Relaxed point defects in B (Pnnm)

Each is one defect in a periodic cell, named by the atoms that it adds and removes. Nearby atoms may have rearranged, and its site needn't be the most stable one. Unless it was free, the lattice is the bulk crystal's, which may come from another functional.

Mn in place of one B atom (B111Mn, charge +3, atomic moments summing to 3 μB), loosely relaxed in r2SCAN:
112
Lattice="10.0631 0 0 5.0315 -5.5995 -6.9355 5.0315 5.5995 -6.9355" pbc="T T T"
B 11.802 -0.546 -11.814
B 16.835 -0.506 -11.833
B 13.342 0.523 -11.844
B 18.361 0.534 -11.837
B 8.349 -1.216 -11.266
B 13.393 -1.222 -11.259
B 11.742 1.22 -11.306
B 16.793 1.235 -11.271
B 9.194 -2.67 -10.358
B 11.823 -1.525 -10.375
B 16.864 -1.513 -10.401
B 10.874 -0.048 -10.386
B 15.912 -0.036 -10.4
B 9.229 0.055 -10.401
B 14.264 0.057 -10.406
B 8.287 1.536 -10.405
B 13.312 1.54 -10.426
B 10.932 2.69 -10.393
B 15.945 2.682 -10.429
B 14.228 -2.677 -10.346
B 8.348 -1.211 -9.531
B 13.375 -1.207 -9.529
B 11.756 1.234 -9.546
B 16.794 1.239 -9.538
B 6.768 -0.513 -8.962
B 11.801 -0.512 -8.951
B 8.31 0.539 -8.962
B 13.341 0.545 -8.972
B 10.836 -3.312 -8.379
B 15.826 -3.286 -8.41
B 9.288 -2.27 -8.378
B 14.307 -2.252 -8.38
B 10.822 2.302 -8.386
B 15.833 2.279 -8.403
B 9.317 3.338 -8.418
B 14.302 3.332 -8.395
B 5.813 4.021 -7.866
B 9.271 -4.02 -7.806
B 14.228 -3.98 -7.828
B 5.836 -1.556 -7.805
B 10.873 -1.562 -7.807
B 9.232 1.589 -7.812
B 14.275 1.595 -7.812
B 10.881 4.065 -7.819
Mn 5.965 -4.887 -6.973
B 8.465 -5.393 -6.942
B 13.487 -5.399 -6.942
B 10.84 -4.311 -6.936
B 6.719 -2.842 -6.94
B 8.381 -2.75 -6.938
B 11.744 -2.831 -6.935
B 13.392 -2.716 -6.935
B 9.322 -1.269 -6.936
B 14.35 -1.248 -6.934
B 6.702 -0.108 -6.93
B 11.71 -0.098 -6.931
B 8.406 0.119 -6.942
B 13.435 0.161 -6.943
B 5.771 1.282 -6.936
B 10.797 1.303 -6.935
B 6.7 2.793 -6.935
B 11.747 2.791 -6.935
B 8.393 2.887 -6.932
B 13.404 2.889 -6.935
B 9.323 4.335 -6.934
B 14.393 4.365 -6.935
B 7.332 4.498 -6.893
B 11.76 5.489 -6.931
B 9.269 -4.02 -6.064
B 5.837 -1.562 -6.071
B 10.872 -1.563 -6.068
B 9.232 1.589 -6.053
B 14.273 1.594 -6.056
B 10.881 4.066 -6.054
B 14.235 -3.985 -6.05
B 5.809 4.015 -6.002
B 5.774 -3.303 -5.481
B 10.837 -3.314 -5.492
B 4.252 -2.26 -5.491
B 9.288 -2.274 -5.496
B 5.769 2.272 -5.466
B 10.823 2.302 -5.482
B 4.24 3.328 -5.473
B 9.32 3.334 -5.45
B 6.771 -0.511 -4.91
B 11.804 -0.508 -4.923
B 8.311 0.542 -4.91
B 13.343 0.547 -4.899
B 3.311 -1.209 -4.339
B 8.348 -1.212 -4.339
B 6.73 1.238 -4.336
B 11.758 1.232 -4.33
B 4.164 -2.676 -3.523
B 9.195 -2.671 -3.522
B 6.8 -1.514 -3.474
B 11.82 -1.523 -3.499
B 5.847 -0.038 -3.472
B 10.873 -0.047 -3.491
B 4.2 0.055 -3.465
B 9.228 0.054 -3.472
B 8.286 1.535 -3.464
B 10.935 2.69 -3.478
B 3.25 1.539 -3.44
B 5.882 2.682 -3.433
B 3.325 -1.22 -2.606
B 8.35 -1.218 -2.603
B 6.729 1.232 -2.602
B 11.738 1.219 -2.569
B 1.724 -0.546 -2.061
B 6.768 -0.512 -2.04
B 3.275 0.516 -2.025
B 8.294 0.528 -2.036
